Relaxed surfaces of In2PdPt (Fm-3m)

Miller indices refer to the conventional cell with roughly a = 6.5 Å. A slab's termination, or an adsorbate's site, needn't be the most stable one. Unless it was free, the lattice is the bulk crystal's, which may come from another functional.

A (110) slab (14 In, 7 Pd and 7 Pt atoms), relaxed in r2SCAN:
28
Lattice="4.6306 0 0 0 6.5486 0 0 0 28.2317" pbc="T T F"
In 2.315 1.617 7.018
In 2.315 4.932 7.018
Pd 0 3.274 7.242
Pt 0 0 7.32
In 0 1.657 9.459
In 0 4.891 9.459
Pd 2.315 0 9.578
Pt 2.315 3.274 9.553
Pt 0 0 11.755
In 2.315 1.639 11.818
Pd 0 3.274 11.814
In 2.315 4.91 11.818
Pd 2.315 0 14.116
In 0 1.623 14.116
Pt 2.315 3.274 14.116
In 0 4.926 14.116
In 2.315 1.639 16.414
Pd 0 3.274 16.418
In 2.315 4.91 16.414
Pt 0 0 16.477
Pd 2.315 0 18.654
Pt 2.315 3.274 18.679
In 0 1.657 18.773
In 0 4.891 18.773
Pt 0 0 20.911
Pd 0 3.274 20.99
In 2.315 1.617 21.214
In 2.315 4.932 21.214

A (111) slab (16 In, 8 Pd and 8 Pt atoms), relaxed in r2SCAN:
32
Lattice="4.6306 0 0 0 8.0204 0 0 0 29.4633" pbc="T T F"
Pd 0 2.666 7.608
In 2.315 1.299 7.962
In 0 5.34 8.001
Pt 0 7.998 9.014
Pt 2.315 3.975 9.115
In 2.315 6.674 9.819
In 0 2.633 10.18
Pd 0 5.386 10.871
Pd 2.315 1.236 10.964
In 2.315 4.021 11.856
In 0 7.972 11.873
Pt 0 2.652 12.945
Pt 2.315 6.67 12.86
In 2.315 1.309 13.745
In 0 5.358 13.752
Pd 2.315 4.012 14.652
Pd 0 8.019 14.811
In 0 2.701 15.718
In 2.315 6.672 15.712
Pt 2.315 1.358 16.519
Pt 0 5.36 16.603
In 2.315 4.058 17.59
In 0 8.009 17.607
Pd 0 2.774 18.5
Pd 2.315 6.644 18.592
In 2.315 1.377 19.284
In 0 5.357 19.645
Pt 0 0.035 20.349
Pt 2.315 4.032 20.449
In 0 2.711 21.502
In 2.315 6.691 21.462
Pd 2.315 1.345 21.855

A (331) slab (14 In, 7 Pd and 7 Pt atoms), relaxed in r2SCAN with the first 10 atoms held:
28
Lattice="4.6306 0 0 2.3153 10.0921 0 0 0 24.4809" pbc="T T F"
In 2.315 9.03 10.55
Pt 4.631 7.436 10.926
In 2.315 5.843 11.301
Pd 4.631 4.249 11.677
In 2.315 2.656 12.053
Pt 4.631 1.062 12.428
In 4.631 9.561 12.804
Pd 2.315 7.967 13.179
In 4.631 6.374 13.555
Pt 2.315 4.78 13.931
In 2.317 1.588 7.498
Pd 4.633 2.993 7.518
Pt 4.634 0.045 8.093
In 4.632 8.541 8.085
Pd 2.316 7.042 8.748
In 4.634 5.378 8.817
Pt 2.319 3.809 9.43
In 4.631 2.13 9.918
Pd 2.314 0.495 10.258
In 4.629 3.209 14.278
Pd 2.314 1.615 14.507
In 2.308 10.004 15.151
Pt 4.621 8.437 15.422
In 2.305 6.917 16.022
Pd 4.619 5.272 16.088
Pt 4.618 2.139 16.72
In 2.305 3.749 16.738
In 2.304 0.593 17.182

A (211) slab (16 In, 8 Pd and 8 Pt atoms), relaxed in r2SCAN:
32
Lattice="4.6306 0 0 0 11.3425 0 0 0 23.6971" pbc="T T F"
In 0 4.661 7.234
In 0 10.267 7.188
Pd 0 1.855 7.426
Pt 0 7.545 7.564
In 2.315 0.811 8.232
In 2.315 6.499 8.314
Pt 2.315 3.638 8.468
Pd 2.315 9.336 8.529
In 0 2.829 9.902
Pt 0 11.319 9.945
Pd 0 5.718 10.046
In 0 8.526 10.032
Pd 2.315 1.717 10.971
In 2.315 4.636 11.058
In 2.315 10.317 11.144
Pt 2.315 7.451 11.176
Pt 0 3.892 12.521
In 0 1.025 12.553
In 0 6.706 12.639
Pd 0 9.625 12.726
In 2.315 2.817 13.665
Pd 2.315 5.625 13.651
Pt 2.315 0.023 13.752
In 2.315 8.514 13.795
Pd 0 2.007 15.168
Pt 0 7.704 15.229
In 0 4.843 15.383
In 0 10.531 15.465
Pt 2.315 3.798 16.133
Pd 2.315 9.488 16.271
In 2.315 1.075 16.509
In 2.315 6.681 16.464
